Relaxed structures from a DFT study of a free-standing (100) film of 6 cation layers cut from antipolar orthorhombic (Pbca) HfO2; indexed on a 10.0 × 5.2 × 5.0 Å cell, with 1 × (O added as a peroxide) on each face per 26 Å² cell

They can include metastable forms, forms that only their symmetry keeps from distorting, and reference structures, such as a clean host or a free molecule. Many lattices were held, and may come from another functional. Learned potentials proposed many of the starting structures, and made any amorphous part.

A film (12 Hf and 26 O atoms), relaxed in r2SCAN+rVV10:
38
Lattice="5.0416 0 0 0 5.2154 0 0 0 29" pbc="T T F"
O 2.927 0.314 7.039
O 1.841 1.353 7.014
O 4.908 3.564 7.323
Hf 3.601 2.192 7.974
Hf 1.16 4.863 8.255
O 4.997 1.268 9.127
O 2.465 3.43 9.055
O 2.42 0.838 9.546
O 0.159 3.975 9.914
Hf 1.337 2.386 10.614
Hf 3.927 0.138 10.718
O 3.198 2.033 11.555
O 0.585 0.783 11.693
O 3.092 4.543 12.334
O 0.66 3.293 12.415
Hf 3.837 2.782 13.32
Hf 1.282 5.029 13.37
O 2.534 1.366 14.249
O 5.03 1.252 14.308
O 2.56 3.86 14.692
O 0.015 3.974 14.752
Hf 1.266 2.421 15.63
Hf 3.753 0.174 15.68
O 1.888 0.686 16.585
O 4.498 1.935 16.666
O 1.964 3.39 17.307
O 4.392 4.642 17.446
Hf 3.663 2.745 18.283
Hf 1.212 4.994 18.386
O 2.389 1.368 19.086
O 0.129 3.445 19.454
O 0.085 0.822 19.946
O 2.593 3.876 19.873
Hf 1.389 2.255 20.745
Hf 3.991 4.799 21.026
O 2.684 0.956 21.676
O 4.665 2.921 21.962
O 0.709 3.962 21.986

A film (12 Hf and 26 O atoms), relaxed in r2SCAN+rVV10:
38
Lattice="5.0416 0 0 0 5.2154 0 0 0 29" pbc="T T F"
O 4.379 1.214 7.016
O 0.423 2.255 7.04
O 2.405 4.223 7.322
Hf 1.096 0.376 7.976
Hf 3.697 2.923 8.255
O 2.492 1.305 9.127
O 5.004 4.352 9.059
O 4.959 1.731 9.546
O 2.691 3.813 9.908
Hf 3.872 0.184 10.614
Hf 1.421 2.436 10.717
O 0.692 0.541 11.566
O 3.125 1.795 11.68
O 0.598 3.243 12.35
O 3.197 4.497 12.404
Hf 1.322 5.004 13.336
Hf 3.823 2.757 13.353
O 0.013 1.201 14.27
O 2.539 1.315 14.287
O 2.553 3.799 14.713
O 0.037 3.914 14.73
Hf 1.269 2.358 15.647
Hf 3.769 0.111 15.664
O 1.895 0.618 16.596
O 4.493 1.872 16.65
O 1.967 3.32 17.32
O 4.4 4.574 17.435
Hf 3.671 2.679 18.283
Hf 1.22 4.93 18.387
O 2.402 1.301 19.092
O 0.133 3.383 19.454
O 0.091 0.761 19.942
O 2.601 3.81 19.873
Hf 1.397 2.192 20.746
Hf 3.997 4.737 21.024
O 2.69 0.892 21.678
O 4.672 2.86 21.961
O 0.716 3.9 21.984

A film (12 Hf and 26 O atoms), relaxed in r2SCAN+rVV10:
38
Lattice="5.0416 0 0 0 5.2154 0 0 0 28.8" pbc="T T F"
O 2.413 1.059 6.978
O 0.422 3.205 6.995
O 4.4 4.26 7.049
Hf 3.653 2.318 7.878
Hf 1.221 4.964 8.078
O 5.021 1.268 8.966
O 2.474 3.512 8.974
O 2.423 0.857 9.422
O 0.094 3.914 9.659
Hf 3.925 0.09 10.54
Hf 1.321 2.392 10.455
O 3.19 2.024 11.4
O 0.573 0.755 11.511
O 0.637 3.294 12.231
O 3.08 4.538 12.171
Hf 3.818 2.771 13.153
Hf 1.27 5.027 13.202
O 5.017 1.248 14.137
O 2.517 1.358 14.087
O 2.544 3.852 14.526
O 0.004 3.969 14.582
Hf 3.74 0.165 15.512
Hf 1.251 2.415 15.466
O 1.875 0.678 16.421
O 4.482 1.928 16.498
O 1.95 3.383 17.143
O 4.379 4.634 17.28
Hf 3.65 2.738 18.117
Hf 1.198 4.987 18.222
O 2.376 1.361 18.922
O 0.114 3.438 19.29
O 2.579 3.868 19.709
O 0.071 0.815 19.782
Hf 1.376 2.248 20.581
Hf 3.977 4.792 20.862
O 2.67 0.949 21.512
O 4.651 2.915 21.798
O 0.695 3.955 21.822

A film (12 Hf and 26 O atoms), relaxed in r2SCAN+rVV10:
38
Lattice="5.0416 0 0 0 5.2154 0 0 0 28.8" pbc="T T F"
O 2.421 1.057 6.982
O 0.43 3.198 6.996
O 4.408 4.252 7.047
Hf 3.661 2.315 7.884
Hf 1.228 4.959 8.077
O 5.027 1.255 8.966
O 2.481 3.509 8.983
O 2.432 0.852 9.422
O 0.092 3.898 9.651
Hf 3.928 0.073 10.539
Hf 1.324 2.382 10.455
O 3.19 2.009 11.413
O 0.579 0.737 11.496
O 0.64 3.28 12.219
O 3.095 4.528 12.186
Hf 3.812 2.761 13.169
Hf 1.278 5.016 13.184
O 5.034 1.239 14.114
O 2.506 1.35 14.109
O 0.01 3.97 14.543
O 2.53 3.854 14.562
Hf 3.765 0.192 15.478
Hf 1.222 2.442 15.499
O 4.392 1.933 16.429
O 1.95 0.68 16.487
O 4.465 4.446 17.153
O 1.857 3.193 17.269
Hf 1.126 5.088 18.117
Hf 3.717 2.836 18.221
O 4.899 1.25 18.926
O 2.63 4.384 19.289
O 0.056 3.957 19.708
O 2.588 1.79 19.777
Hf 3.893 0.359 20.58
Hf 1.451 3.028 20.859
O 0.145 1.658 21.513
O 3.212 3.866 21.818
O 2.126 4.906 21.796

A film (12 Hf and 26 O atoms), relaxed in r2SCAN+rVV10:
38
Lattice="5.0416 0 0 0 5.2154 0 0 0 29" pbc="T T F"
O 3.176 0.873 7.006
O 2.124 1.941 7.072
O 0.054 3.97 7.379
Hf 1.449 0.087 8.046
Hf 3.861 2.66 8.274
O 0.106 1.23 9.087
O 2.413 3.877 9.221
O 2.59 1.188 9.481
O 4.82 3.609 9.964
Hf 3.855 0.081 10.65
Hf 1.307 2.388 10.662
O 0.588 0.654 11.564
O 3.123 1.899 11.693
O 3.082 4.484 12.31
O 0.658 3.232 12.445
Hf 1.28 5.008 13.337
Hf 3.798 2.752 13.359
O 5.027 1.222 14.259
O 2.498 1.332 14.311
O 2.527 3.853 14.722
O 0.015 3.972 14.727
Hf 3.765 0.18 15.654
Hf 1.219 2.431 15.669
O 4.399 1.921 16.591
O 1.957 0.676 16.68
O 4.462 4.431 17.332
O 1.86 3.19 17.429
Hf 1.123 5.074 18.295
Hf 3.71 2.82 18.391
O 4.889 1.236 19.098
O 2.623 4.358 19.465
O 2.575 1.767 19.945
O 0.049 3.941 19.885
Hf 3.885 0.34 20.753
Hf 1.445 3.008 21.032
O 0.136 1.639 21.686
O 3.203 3.847 21.994
O 2.119 4.887 21.969
